Relaxed structures from a DFT study of Bi on Zr's site in HfZrO4 (P21)

They can include metastable forms and reference structures, such as a clean host or a free molecule. Learned potentials proposed many of the starting structures, and made any amorphous part.

A periodic cell (BiHf16O64Zr15, charge +1), relaxed in r2SCAN:
96
Lattice="-0.0046 0 10.5321 10.0993 0 5.2652 -0.0023 10.1551 5.266" pbc="T T T"
O 2.156 0.653 1.925
Bi 1.192 2.511 2.445
O 2.939 3.212 3.325
O 0.175 1.281 3.859
O 5.248 1.274 3.882
O 0.177 6.351 3.87
O 0.195 3.82 4.081
O 2.851 0.742 4.564
O 7.914 0.735 4.57
O 2.844 5.825 4.553
Hf 3.881 2.528 5.133
Hf 6.228 0.003 5.439
Hf 1.177 5.098 5.447
O 2.201 3.289 5.964
O 7.245 3.279 5.959
O 2.199 8.361 5.959
O 4.856 1.272 6.478
O 9.907 1.276 6.456
O 4.85 6.351 6.462
O 4.866 3.809 6.673
O 2.165 0.716 7.189
O 7.202 0.711 7.191
O 2.154 5.797 7.192
O 7.195 5.781 7.187
Zr 1.176 2.553 7.729
Zr 6.242 2.559 7.737
Zr 1.183 7.642 7.734
Zr 6.234 7.622 7.733
Zr 3.873 0.008 8.066
Zr 3.863 5.091 8.063
Zr 8.898 5.108 8.077
Zr 3.899 10.154 8.084
O 2.881 3.254 8.625
O 7.951 3.251 8.609
O 2.898 8.324 8.612
O 7.942 8.319 8.608
O 0.177 1.27 9.114
O 5.24 1.28 9.14
O 0.184 6.362 9.132
O 5.229 6.352 9.133
O 0.178 3.821 9.328
O 5.25 3.816 9.323
O 0.19 8.905 9.333
O 5.249 8.893 9.331
O 2.854 0.737 9.833
O 7.915 0.738 9.832
O 2.849 5.816 9.837
O 7.895 5.818 9.836
Hf 3.905 2.533 10.344
Hf 8.906 2.553 10.382
Hf 3.874 7.62 10.359
Hf 8.922 7.621 10.365
Hf 6.228 0.003 10.709
Hf 1.157 5.107 10.68
Hf 6.211 5.086 10.703
Hf 1.189 10.142 10.718
O 2.183 3.269 11.208
O 7.23 3.282 11.231
O 2.198 8.348 11.236
O 7.251 8.365 11.239
O 4.845 1.278 11.745
O 9.91 1.272 11.717
O 4.841 6.359 11.74
O 9.9 6.361 11.738
O 4.852 3.822 11.923
O 9.905 3.815 11.934
O 4.865 8.892 11.93
O 9.912 8.895 11.922
O 7.202 0.723 12.456
O 2.139 5.765 12.454
O 7.193 5.791 12.453
Zr 6.209 2.559 12.999
Zr 1.182 7.615 13.007
Zr 6.225 7.631 12.999
Zr 8.908 0.002 13.313
Zr 3.871 5.123 13.317
Zr 8.908 5.103 13.327
Zr 8.882 10.135 13.318
O 7.92 3.258 13.869
O 2.891 8.324 13.873
O 7.941 8.319 13.874
O 5.23 6.359 14.396
O 5.201 3.82 14.593
O 0.189 8.885 14.589
O 5.245 8.897 14.6
O 7.894 5.822 15.099
Hf 8.896 2.542 15.591
Hf 3.877 7.623 15.629
Hf 8.924 7.624 15.632
Hf 1.171 10.134 15.924
Hf 6.214 5.081 15.962
O 7.254 8.368 16.503
O 9.888 6.348 16.998
O 9.905 3.822 17.197
O 4.87 8.89 17.202
O 9.923 8.883 17.206

A periodic cell (BiHf16O64Zr15, charge -1), relaxed in r2SCAN:
96
Lattice="-0.0046 0 10.5321 10.0993 0 5.2652 -0.0023 10.1551 5.266" pbc="T T T"
O 2.164 0.484 1.885
Bi 1.239 2.511 2.497
Zr 3.879 -0.001 2.827
O 3.1 3.298 3.371
O 5.237 1.288 3.892
O 0.184 6.37 3.864
O 0.075 1.192 3.983
O 0.069 3.89 4.178
O 2.814 0.783 4.544
O 7.876 0.736 4.554
O 2.855 5.815 4.575
Hf 3.908 2.574 5.114
Hf 1.142 0.018 5.444
Hf 6.215 0.015 5.444
Hf 1.163 5.097 5.449
O 2.18 3.274 5.935
O 2.148 8.27 5.92
O 7.214 3.244 5.96
O 9.824 1.195 6.413
O 4.836 1.269 6.481
O 4.846 6.354 6.47
O 4.863 3.824 6.664
O 2.137 0.699 7.182
O 7.179 0.69 7.201
O 2.138 5.77 7.208
O 7.203 5.785 7.206
Zr 6.23 2.546 7.734
Zr 1.181 2.555 7.741
Zr 1.178 7.632 7.731
Zr 6.228 7.624 7.735
Zr 3.849 0.019 8.068
Zr 3.859 5.098 8.066
Zr 8.923 5.081 8.071
O 2.925 3.235 8.56
O 7.93 3.234 8.604
O 2.902 8.3 8.604
O 7.927 8.329 8.605
O 0.173 1.279 9.13
O 5.21 1.28 9.133
O 0.169 6.35 9.127
O 5.225 6.361 9.132
O 0.216 3.816 9.303
O 5.254 3.829 9.325
O 0.198 8.863 9.327
O 5.237 8.897 9.338
O 7.822 0.747 9.83
O 2.823 0.754 9.824
O 2.842 5.835 9.824
O 7.877 5.846 9.831
Hf 3.887 2.559 10.347
Hf 8.894 2.536 10.393
Hf 3.858 7.62 10.363
Hf 8.913 7.618 10.361
Hf 6.185 0.009 10.709
Hf 1.146 5.099 10.691
Hf 6.215 5.098 10.704
O 2.243 3.365 11.12
O 7.239 3.303 11.247
O 2.184 8.363 11.225
O 7.237 8.363 11.232
O 9.881 6.343 11.734
O 4.856 6.37 11.727
O 4.819 1.29 11.752
O 9.87 1.287 11.777
O 4.882 3.837 11.924
O 4.847 8.895 11.934
O 9.891 8.857 11.932
O 9.919 3.811 11.97
O 7.172 0.712 12.457
O 2.15 5.792 12.458
O 7.196 5.797 12.465
Zr 6.213 2.569 13.015
Zr 1.164 7.639 12.991
Zr 6.218 7.642 12.996
Zr 8.89 0.032 13.338
Zr 3.879 5.114 13.336
Zr 8.913 5.085 13.326
Zr 8.892 10.149 13.335
O 7.953 3.233 13.865
O 2.882 8.326 13.87
O 7.928 8.318 13.88
O 5.236 6.375 14.406
O 5.339 3.84 14.604
O 0.167 8.892 14.579
O 5.226 8.903 14.594
O 7.905 5.812 15.112
Hf 8.925 2.559 15.625
Hf 3.862 7.616 15.629
Hf 8.918 7.624 15.633
Hf 1.144 10.128 15.947
Hf 6.232 5.09 15.98
O 7.226 8.353 16.493
O 9.907 6.399 17.01
O 9.782 3.9 17.08
O 4.839 8.885 17.204
O 9.893 8.913 17.191

A periodic cell (BiHf16O64Zr15, atomic moments summing to 0.9 μB), relaxed in r2SCAN:
96
Lattice="-0.0046 0 10.5321 10.0993 0 5.2652 -0.0023 10.1551 5.266" pbc="T T T"
O 2.164 0.563 1.908
Bi 1.227 2.511 2.466
Zr 3.899 -0.001 2.822
O 3.046 3.244 3.343
O 0.135 1.238 3.924
O 5.251 1.278 3.889
O 0.187 6.362 3.866
O 0.127 3.861 4.137
O 7.905 0.733 4.565
O 2.84 0.759 4.555
O 2.854 5.817 4.561
Hf 3.9 2.547 5.127
Hf 1.171 0.003 5.447
Hf 6.23 0.007 5.441
Hf 1.173 5.096 5.448
O 2.195 3.28 5.944
O 2.179 8.313 5.939
O 7.231 3.257 5.957
O 9.876 1.237 6.438
O 4.854 1.269 6.481
O 4.854 6.351 6.466
O 4.868 3.814 6.669
O 2.159 0.71 7.184
O 7.196 0.699 7.197
O 2.151 5.784 7.201
O 7.204 5.78 7.195
Zr 1.182 2.555 7.736
Zr 6.242 2.553 7.736
Zr 1.186 7.638 7.734
Zr 6.238 7.621 7.736
Zr 3.867 0.013 8.066
Zr 3.866 5.092 8.063
Zr 8.918 5.091 8.073
O 2.912 3.242 8.587
O 7.947 3.239 8.605
O 2.907 8.313 8.607
O 7.941 8.325 8.607
O 0.182 1.274 9.123
O 5.234 1.278 9.137
O 0.182 6.355 9.13
O 5.232 6.354 9.133
O 0.202 3.819 9.313
O 5.258 3.821 9.323
O 0.199 8.884 9.331
O 5.25 8.893 9.335
O 2.847 0.742 9.828
O 7.88 0.737 9.834
O 2.851 5.824 9.831
O 7.892 5.832 9.833
Hf 3.904 2.546 10.343
Hf 8.907 2.547 10.387
Hf 3.872 7.62 10.36
Hf 8.922 7.619 10.363
Hf 6.215 0.004 10.711
Hf 1.157 5.101 10.687
Hf 6.22 5.091 10.704
O 2.219 3.312 11.156
O 7.239 3.291 11.238
O 2.198 8.354 11.23
O 7.25 8.362 11.236
O 4.839 1.284 11.748
O 9.896 1.279 11.747
O 4.851 6.364 11.735
O 9.896 6.351 11.737
O 4.873 3.83 11.922
O 4.864 8.893 11.933
O 9.908 8.876 11.928
O 9.917 3.812 11.955
O 7.194 0.719 12.458
O 2.147 5.771 12.459
O 7.198 5.793 12.46
Zr 6.217 2.565 13.008
Zr 1.179 7.627 12.999
Zr 6.228 7.636 12.998
Zr 8.907 0.018 13.325
Zr 3.883 5.119 13.324
Zr 8.916 5.093 13.326
Zr 8.895 10.146 13.326
O 7.941 3.247 13.87
O 2.894 8.324 13.87
O 7.942 8.318 13.876
O 5.237 6.366 14.4
O 5.27 3.829 14.596
O 0.185 8.888 14.586
O 5.242 8.899 14.599
O 7.905 5.816 15.107
Hf 8.919 2.552 15.612
Hf 3.875 7.616 15.628
Hf 8.927 7.624 15.632
Hf 1.164 10.132 15.938
Hf 6.228 5.081 15.97
O 7.247 8.36 16.5
O 9.905 6.375 17.004
O 9.843 3.858 17.13
O 4.862 8.886 17.203
O 9.916 8.899 17.2

A periodic cell (BiHf32O128Zr31, charge +1), relaxed in r2SCAN:
192
Lattice="10.1016 -10.1551 -0.0009 -10.1016 -10.1551 0.0009 -10.097 0 -10.5312" pbc="T T T"
Hf -13.98 -15.225 -10.366
Hf -8.937 -15.197 -10.378
Hf -19.024 -10.178 -10.404
Hf -13.972 -10.155 -10.359
Hf -8.926 -10.151 -10.362
Hf -3.881 -10.147 -10.364
Hf -13.975 -5.073 -10.362
Hf -8.926 -5.071 -10.362
O -7.907 -17.037 -9.857
O -12.95 -11.951 -9.831
O -7.902 -11.959 -9.831
O -2.844 -11.943 -9.828
O -12.953 -6.876 -9.833
O -7.897 -6.87 -9.832
O -2.839 -6.869 -9.834
O -7.897 -1.792 -9.838
O -10.306 -13.96 -9.334
O -5.249 -13.95 -9.329
O -15.351 -8.88 -9.324
O -10.295 -8.879 -9.335
O -5.243 -8.873 -9.33
O -0.189 -8.879 -9.343
O -10.295 -3.796 -9.331
O -5.244 -3.799 -9.335
O -10.287 -16.482 -9.127
O -5.237 -16.49 -9.138
O -15.329 -11.42 -9.124
O -10.281 -11.421 -9.128
O -5.231 -11.414 -9.134
O -0.182 -11.414 -9.141
O -10.284 -6.339 -9.129
O -5.227 -6.338 -9.129
O -7.938 -19.652 -8.611
O -13 -14.523 -8.608
O -7.95 -14.54 -8.612
O -2.897 -14.522 -8.611
O -12.997 -9.446 -8.605
O -7.943 -9.448 -8.609
O -2.894 -9.444 -8.612
O -7.944 -4.362 -8.608
Bi -8.908 -17.796 -8.087
Zr -13.965 -12.685 -8.062
Zr -8.916 -12.681 -8.062
Zr -3.87 -12.678 -8.07
Zr -13.97 -7.602 -8.065
Zr -8.917 -7.603 -8.066
Zr -3.866 -7.596 -8.062
Zr -8.915 -2.522 -8.063
Zr -6.221 -15.187 -7.753
Zr -11.304 -15.198 -7.717
Zr -16.299 -10.157 -7.713
Zr -1.215 -10.177 -7.749
Zr -11.282 -10.143 -7.734
Zr -6.231 -10.141 -7.734
Zr -11.284 -5.061 -7.733
Zr -6.235 -5.065 -7.734
O -7.161 -17.091 -7.205
O -12.254 -11.99 -7.189
O -7.201 -11.991 -7.196
O -2.155 -11.99 -7.192
O -12.266 -6.903 -7.188
O -7.206 -6.907 -7.188
O -2.151 -6.9 -7.187
O -7.202 -1.83 -7.185
O -9.92 -13.957 -6.667
O -4.865 -13.954 -6.676
O -14.958 -8.884 -6.655
O -9.918 -8.878 -6.671
O -4.859 -8.878 -6.67
O 0.174 -8.878 -6.677
O -9.918 -3.796 -6.668
O -4.869 -3.802 -6.667
O -9.906 -16.491 -6.454
O -4.891 -16.496 -6.475
O -14.951 -11.418 -6.464
O -9.9 -11.416 -6.469
O -4.85 -11.415 -6.467
O 0.191 -11.405 -6.463
O -9.907 -6.337 -6.465
O -4.853 -6.339 -6.465
O -7.25 -14.492 -5.981
O -2.202 -14.489 -5.965
O -12.296 -9.417 -5.963
O -7.246 -9.413 -5.967
O -2.182 -9.415 -5.971
O 2.85 -9.413 -5.97
O -7.251 -4.336 -5.962
O -2.203 -4.333 -5.962
Hf -6.217 -17.786 -5.406
Hf -11.268 -12.683 -5.434
Hf -6.221 -12.687 -5.439
Hf -1.169 -12.691 -5.43
Hf -11.276 -7.611 -5.437
Hf -6.222 -7.613 -5.436
Hf -1.19 -7.604 -5.421
Hf -6.221 -2.539 -5.434
Hf -8.918 -15.219 -5.091
Hf -3.881 -15.232 -5.102
Hf -13.968 -10.155 -5.089
Hf 1.191 -10.168 -5.081
Hf -8.925 -10.148 -5.099
Hf -3.874 -10.15 -5.097
Hf -8.928 -5.075 -5.095
Hf -3.887 -5.07 -5.093
O -2.859 -17.033 -4.572
O -7.897 -11.952 -4.569
O 2.203 -11.953 -4.561
O -2.845 -11.948 -4.568
O -7.899 -6.875 -4.56
O -2.856 -6.869 -4.566
O 2.204 -6.875 -4.579
O -2.844 -1.796 -4.563
O -5.248 -13.959 -4.072
O -0.196 -13.956 -4.063
O -10.296 -8.877 -4.069
O -5.243 -8.88 -4.065
O -0.189 -8.882 -4.083
O 4.856 -8.884 -4.06
O -5.251 -3.803 -4.063
O -0.193 -3.8 -4.068
O -5.235 -16.502 -3.863
O -0.184 -16.497 -3.862
O -10.28 -11.418 -3.867
O -5.229 -11.417 -3.867
O -0.174 -11.422 -3.858
O 4.871 -11.422 -3.862
O -5.237 -6.341 -3.86
O -0.184 -6.339 -3.869
O -2.894 -19.6 -3.34
O -7.943 -14.524 -3.348
O -2.897 -14.527 -3.349
O 2.154 -14.527 -3.337
O -7.944 -9.445 -3.342
O -2.888 -9.439 -3.35
O 2.163 -9.446 -3.345
O -2.898 -4.371 -3.343
Zr -3.874 -17.76 -2.799
Zr -8.916 -12.686 -2.804
Zr -3.867 -12.684 -2.803
Zr 1.185 -12.684 -2.793
Zr -8.92 -7.605 -2.8
Zr -3.866 -7.603 -2.799
Zr 1.181 -7.605 -2.802
Zr -3.868 -2.531 -2.796
Zr -6.235 -15.222 -2.467
Zr -1.186 -15.216 -2.473
Zr -11.286 -10.149 -2.479
Zr -6.234 -10.146 -2.473
Zr -1.182 -10.143 -2.47
Zr 3.87 -10.148 -2.463
Zr -6.237 -5.067 -2.466
Zr -1.184 -5.066 -2.469
O -2.161 -17.062 -1.932
O -7.211 -11.981 -1.924
O -2.157 -11.985 -1.926
O 2.895 -11.986 -1.921
O -7.215 -6.906 -1.901
O -2.155 -6.909 -1.927
O 2.893 -6.91 -1.929
O -2.159 -1.831 -1.924
O -4.871 -13.957 -1.406
O 0.181 -13.955 -1.4
O -9.923 -8.887 -1.41
O -4.87 -8.877 -1.398
O 0.181 -8.88 -1.409
O 5.234 -8.882 -1.401
O -4.874 -3.804 -1.4
O 0.18 -3.804 -1.406
O -4.856 -16.495 -1.2
O 0.185 -16.489 -1.195
O -9.908 -11.426 -1.211
O -4.854 -11.416 -1.202
O 0.194 -11.417 -1.199
O 5.246 -11.418 -1.198
O -4.849 -6.343 -1.205
O 0.196 -6.34 -1.202
O -2.204 -14.489 -0.703
O 2.845 -14.491 -0.695
O -7.25 -9.416 -0.697
O -2.203 -9.415 -0.702
O 2.85 -9.415 -0.699
O 7.905 -9.41 -0.698
O -2.203 -4.335 -0.701
O 2.85 -4.333 -0.704
Hf -1.197 -17.766 -0.204
Hf -6.22 -12.69 -0.174
Hf -1.18 -12.684 -0.173
Hf 3.874 -12.685 -0.172
Hf -6.192 -7.623 -0.183
Hf -1.174 -7.612 -0.172
Hf 3.873 -7.611 -0.17
Hf -1.179 -2.54 -0.173

A periodic cell (BiHf32O128Zr31, charge -1), relaxed in r2SCAN:
192
Lattice="10.1016 -10.1551 -0.0009 -10.1016 -10.1551 0.0009 -10.097 0 -10.5312" pbc="T T T"
Hf -13.966 -15.241 -10.36
Hf -8.936 -15.213 -10.373
Hf -19.035 -10.184 -10.377
Hf -13.981 -10.149 -10.352
Hf -8.925 -10.144 -10.36
Hf -3.874 -10.145 -10.364
Hf -13.972 -5.066 -10.357
Hf -8.917 -5.073 -10.359
O -7.837 -16.944 -9.941
O -2.888 -6.916 -9.856
O -7.925 -1.877 -9.869
O -2.847 -11.952 -9.837
O -12.946 -11.949 -9.829
O -7.892 -11.941 -9.835
O -12.934 -6.867 -9.826
O -7.896 -6.88 -9.835
O -0.258 -8.958 -9.388
O -10.409 -16.413 -9.261
O -10.28 -13.914 -9.325
O -5.232 -13.941 -9.34
O -15.352 -8.871 -9.319
O -10.295 -8.872 -9.326
O -5.255 -8.881 -9.335
O -10.295 -3.818 -9.332
O -5.238 -3.807 -9.335
O -5.193 -16.475 -9.136
O -0.187 -11.455 -9.128
O -15.329 -11.427 -9.125
O -10.277 -11.399 -9.128
O -5.232 -11.415 -9.129
O -10.271 -6.342 -9.125
O -5.236 -6.342 -9.128
O -7.921 -19.81 -8.644
O -12.991 -14.535 -8.607
O -7.936 -14.525 -8.607
O -2.886 -14.516 -8.604
O -2.911 -9.47 -8.601
O -12.997 -9.445 -8.604
O -7.944 -9.445 -8.608
O -7.942 -4.388 -8.601
Zr -13.958 -12.695 -8.064
Zr -8.916 -12.677 -8.067
Zr -3.865 -12.671 -8.069
Zr -13.963 -7.592 -8.054
Zr -8.911 -7.603 -8.063
Zr -3.865 -7.614 -8.067
Zr -8.908 -2.532 -8.066
Bi -8.848 -17.797 -8.037
Zr -11.273 -15.232 -7.731
Zr -6.206 -15.199 -7.726
Zr -16.309 -10.16 -7.709
Zr -1.19 -10.159 -7.73
Zr -11.281 -10.135 -7.732
Zr -6.235 -10.143 -7.735
Zr -11.277 -5.071 -7.736
Zr -6.226 -5.068 -7.734
O -6.989 -17.009 -7.153
O -12.257 -11.975 -7.192
O -7.202 -11.984 -7.188
O -2.154 -11.995 -7.186
O -12.229 -6.923 -7.198
O -7.199 -6.91 -7.192
O -2.16 -6.925 -7.201
O -7.183 -1.859 -7.191
O -9.913 -13.942 -6.671
O -4.854 -13.938 -6.66
O -9.912 -8.878 -6.669
O -4.888 -8.875 -6.671
O -9.912 -3.815 -6.672
O -4.869 -3.802 -6.67
O 0.094 -8.964 -6.551
O -14.947 -8.876 -6.644
O -4.747 -16.476 -6.452
O 0.21 -11.45 -6.466
O -14.947 -11.421 -6.458
O -9.905 -11.411 -6.467
O -4.856 -11.41 -6.465
O -9.893 -6.342 -6.469
O -4.85 -6.338 -6.466
O 0.077 -6.269 -6.35
O -7.25 -14.473 -5.958
O -2.182 -14.495 -5.962
O -12.292 -9.413 -5.96
O -7.255 -9.411 -5.965
O -2.257 -9.412 -5.972
O 2.831 -9.378 -5.986
O -7.243 -4.344 -5.96
O -2.22 -4.305 -5.974
Hf -6.182 -17.743 -5.42
Hf -11.273 -12.687 -5.443
Hf -6.223 -12.685 -5.432
Hf -1.168 -12.693 -5.436
Hf -11.266 -7.607 -5.436
Hf -6.221 -7.608 -5.437
Hf -1.193 -7.626 -5.409
Hf -6.224 -2.54 -5.433
Hf -8.929 -15.218 -5.08
Hf -3.855 -15.213 -5.085
Hf -8.929 -10.15 -5.096
Hf -3.893 -10.152 -5.091
Hf -13.97 -10.148 -5.09
Hf 1.158 -10.143 -5.091
Hf -8.926 -5.073 -5.101
Hf -3.877 -5.066 -5.099
O -7.903 -11.953 -4.567
O -2.852 -11.956 -4.566
O 2.205 -11.95 -4.569
O -7.903 -6.875 -4.579
O -2.857 -6.862 -4.557
O 2.202 -6.873 -4.58
O -2.843 -1.792 -4.563
O -2.829 -17.023 -4.55
O -5.243 -13.952 -4.06
O -0.189 -13.952 -4.068
O -10.293 -8.877 -4.07
O -5.253 -8.874 -4.06
O 4.867 -8.883 -4.055
O -5.242 -3.8 -4.066
O -0.2 -3.799 -4.065
O -0.211 -8.875 -4.019
O -5.218 -16.494 -3.86
O -0.176 -16.492 -3.876
O -10.283 -11.418 -3.865
O -5.238 -11.419 -3.855
O -0.182 -11.415 -3.861
O 4.873 -11.418 -3.863
O -5.232 -6.334 -3.87
O -0.17 -6.343 -3.812
O 2.16 -14.52 -3.35
O -2.887 -19.596 -3.348
O -7.944 -14.518 -3.329
O -2.881 -14.512 -3.333
O -7.945 -9.456 -3.346
O -2.899 -9.443 -3.337
O 2.16 -9.443 -3.35
O -2.892 -4.369 -3.341
Zr -3.856 -17.761 -2.79
Zr -8.92 -12.68 -2.798
Zr -3.865 -12.676 -2.794
Zr 1.189 -12.679 -2.802
Zr -8.909 -7.603 -2.803
Zr -3.87 -7.598 -2.8
Zr 1.187 -7.605 -2.789
Zr -3.864 -2.525 -2.798
Zr -6.229 -15.22 -2.467
Zr -1.17 -15.221 -2.471
Zr -11.287 -10.143 -2.467
Zr -6.239 -10.139 -2.459
Zr -1.186 -10.135 -2.457
Zr 3.871 -10.138 -2.471
Zr -6.234 -5.061 -2.471
Zr -1.183 -5.067 -2.461
O -7.169 -6.923 -1.972
O -2.151 -17.05 -1.922
O -7.206 -11.985 -1.925
O -2.157 -11.978 -1.921
O 2.894 -11.972 -1.93
O -2.158 -6.911 -1.918
O 2.901 -6.907 -1.928
O -2.157 -1.837 -1.923
O -4.864 -13.959 -1.405
O 0.177 -13.95 -1.408
O -9.925 -8.882 -1.418
O -4.859 -8.882 -1.401
O 0.186 -8.879 -1.389
O 5.228 -8.876 -1.405
O -4.863 -3.799 -1.405
O 0.188 -3.806 -1.402
O -4.854 -16.492 -1.204
O 0.228 -16.494 -1.248
O -9.914 -11.429 -1.209
O -4.855 -11.416 -1.195
O 0.198 -11.415 -1.199
O 5.246 -11.414 -1.201
O -4.841 -6.333 -1.207
O 0.197 -6.34 -1.183
O -2.197 -14.489 -0.695
O 2.842 -14.459 -0.725
O -7.262 -9.402 -0.709
O -2.202 -9.413 -0.69
O 2.848 -9.407 -0.705
O 7.879 -9.414 -0.726
O 2.865 -4.353 -0.7
O -2.194 -4.338 -0.694
Hf -1.164 -17.755 -0.175
Hf -6.22 -12.702 -0.171
Hf -1.172 -12.684 -0.167
Hf 3.875 -12.686 -0.178
Hf -6.203 -7.604 -0.185
Hf -1.17 -7.609 -0.164
Hf 3.882 -7.609 -0.171
Hf -1.173 -2.542 -0.165

A periodic cell (BiHf32O128Zr31, atomic moments summing to 0.9 μB), relaxed in r2SCAN:
192
Lattice="10.1016 -10.1551 -0.0009 -10.1016 -10.1551 0.0009 -10.097 0 -10.5312" pbc="T T T"
Hf -13.973 -15.233 -10.363
Hf -8.937 -15.204 -10.378
Hf -19.028 -10.181 -10.393
Hf -13.974 -10.151 -10.356
Hf -8.925 -10.148 -10.36
Hf -3.878 -10.147 -10.365
Hf -13.973 -5.071 -10.36
Hf -8.923 -5.073 -10.36
O -7.872 -16.992 -9.91
O -7.91 -1.835 -9.857
O -7.897 -11.951 -9.833
O -12.947 -11.95 -9.83
O -2.847 -11.949 -9.834
O -12.945 -6.872 -9.829
O -7.896 -6.875 -9.833
O -2.868 -6.893 -9.847
O -0.223 -8.921 -9.366
O -10.29 -13.933 -9.33
O -5.241 -13.945 -9.334
O -15.351 -8.875 -9.323
O -10.294 -8.876 -9.331
O -5.249 -8.877 -9.335
O -10.294 -3.808 -9.332
O -5.241 -3.804 -9.334
O -10.351 -16.45 -9.202
O -5.213 -16.482 -9.138
O -15.327 -11.423 -9.127
O -10.279 -11.41 -9.127
O -5.232 -11.414 -9.132
O -0.185 -11.436 -9.136
O -10.278 -6.342 -9.127
O -5.233 -6.34 -9.129
O -7.929 -19.736 -8.629
O -12.997 -14.528 -8.61
O -7.944 -14.535 -8.608
O -2.892 -14.519 -8.608
O -2.904 -9.457 -8.607
O -12.997 -9.444 -8.605
O -7.943 -9.446 -8.609
O -7.942 -4.374 -8.605
Bi -8.875 -17.794 -8.065
Zr -13.962 -12.689 -8.063
Zr -8.915 -12.677 -8.063
Zr -3.867 -12.674 -8.07
Zr -13.967 -7.598 -8.06
Zr -8.915 -7.604 -8.064
Zr -3.867 -7.605 -8.066
Zr -8.91 -2.526 -8.066
Zr -11.287 -15.215 -7.726
Zr -6.21 -15.188 -7.739
Zr -16.302 -10.16 -7.711
Zr -1.203 -10.166 -7.741
Zr -11.282 -10.137 -7.733
Zr -6.232 -10.14 -7.734
Zr -11.28 -5.066 -7.736
Zr -6.232 -5.067 -7.734
O -7.055 -17.056 -7.184
O -12.255 -11.981 -7.191
O -7.201 -11.986 -7.192
O -2.155 -11.992 -7.19
O -12.25 -6.91 -7.192
O -7.203 -6.909 -7.191
O -2.16 -6.914 -7.194
O -7.192 -1.846 -7.188
O -9.916 -13.944 -6.669
O -4.857 -13.944 -6.666
O -9.915 -8.877 -6.671
O -4.872 -8.877 -6.669
O -9.914 -3.805 -6.672
O -4.869 -3.803 -6.67
O -14.95 -8.88 -6.648
O 0.133 -8.92 -6.609
O -4.821 -16.484 -6.461
O -14.948 -11.421 -6.46
O -9.903 -11.411 -6.468
O -4.854 -11.413 -6.466
O 0.201 -11.427 -6.466
O -9.902 -6.339 -6.468
O -4.853 -6.337 -6.466
O 0.124 -6.293 -6.393
O -7.249 -14.485 -5.969
O -2.192 -14.492 -5.965
O -12.293 -9.415 -5.961
O -7.25 -9.412 -5.967
O -2.218 -9.417 -5.969
O 2.842 -9.396 -5.978
O -7.247 -4.339 -5.963
O -2.213 -4.318 -5.968
Hf -6.199 -17.766 -5.409
Hf -11.271 -12.684 -5.438
Hf -6.223 -12.687 -5.435
Hf -1.168 -12.691 -5.436
Hf -11.271 -7.61 -5.438
Hf -6.222 -7.61 -5.437
Hf -1.192 -7.61 -5.412
Hf -6.223 -2.539 -5.434
Hf -8.928 -15.216 -5.085
Hf -3.867 -15.222 -5.092
Hf -13.968 -10.152 -5.09
Hf -3.883 -10.151 -5.093
Hf 1.175 -10.152 -5.086
Hf -8.927 -10.148 -5.097
Hf -8.927 -5.074 -5.1
Hf -3.883 -5.066 -5.096
O -2.844 -17.028 -4.563
O -7.901 -11.952 -4.568
O -2.847 -11.952 -4.568
O 2.205 -11.951 -4.566
O -7.901 -6.874 -4.571
O -2.86 -6.863 -4.561
O 2.201 -6.875 -4.582
O -2.844 -1.794 -4.563
O -5.246 -13.955 -4.066
O -0.192 -13.953 -4.068
O -10.295 -8.876 -4.069
O -5.248 -8.875 -4.064
O 4.864 -8.885 -4.056
O -5.247 -3.799 -4.064
O -0.199 -3.797 -4.065
O -0.199 -8.877 -4.049
O -5.226 -16.497 -3.859
O -0.181 -16.494 -3.871
O -10.281 -11.417 -3.866
O -5.234 -11.418 -3.861
O -0.179 -11.418 -3.861
O 4.872 -11.42 -3.862
O -5.236 -6.337 -3.866
O -0.177 -6.342 -3.833
O -2.89 -19.598 -3.343
O -7.944 -14.522 -3.335
O -2.89 -14.518 -3.342
O 2.157 -14.522 -3.346
O -7.944 -9.449 -3.345
O -2.894 -9.441 -3.343
O 2.162 -9.443 -3.346
O -2.895 -4.37 -3.341
Zr -3.864 -17.76 -2.794
Zr -8.919 -12.683 -2.801
Zr -3.866 -12.679 -2.799
Zr 1.186 -12.679 -2.8
Zr -8.915 -7.602 -2.804
Zr -3.868 -7.6 -2.8
Zr 1.184 -7.604 -2.793
Zr -3.865 -2.528 -2.797
Zr -6.232 -15.219 -2.465
Zr -1.179 -15.217 -2.475
Zr -11.286 -10.145 -2.472
Zr -6.236 -10.142 -2.467
Zr -1.184 -10.139 -2.464
Zr 3.87 -10.143 -2.466
Zr -6.234 -5.062 -2.471
Zr -1.183 -5.066 -2.462
O -2.156 -17.055 -1.929
O -7.208 -11.984 -1.926
O -2.157 -11.982 -1.925
O 2.895 -11.98 -1.926
O -7.191 -6.912 -1.942
O -2.157 -6.91 -1.922
O 2.898 -6.908 -1.929
O -2.158 -1.832 -1.923
O -4.866 -13.958 -1.405
O 0.179 -13.951 -1.406
O -9.922 -8.883 -1.416
O -4.863 -8.88 -1.401
O 0.183 -8.879 -1.398
O 5.232 -8.879 -1.403
O -4.868 -3.801 -1.402
O 0.185 -3.805 -1.403
O -4.855 -16.494 -1.202
O 0.204 -16.489 -1.226
O -9.912 -11.428 -1.211
O -4.854 -11.416 -1.198
O 0.197 -11.415 -1.2
O 5.246 -11.415 -1.202
O -4.844 -6.336 -1.208
O 0.197 -6.341 -1.191
O -2.199 -14.489 -0.7
O 2.847 -14.476 -0.711
O -7.253 -9.409 -0.705
O -2.201 -9.414 -0.696
O 2.849 -9.412 -0.701
O 7.892 -9.413 -0.711
O -2.199 -4.336 -0.697
O 2.856 -4.343 -0.7
Hf -1.18 -17.759 -0.188
Hf -6.22 -12.696 -0.173
Hf -1.175 -12.682 -0.171
Hf 3.876 -12.684 -0.176
Hf -6.194 -7.612 -0.188
Hf -1.173 -7.611 -0.167
Hf 3.877 -7.61 -0.171
Hf -1.176 -2.542 -0.168
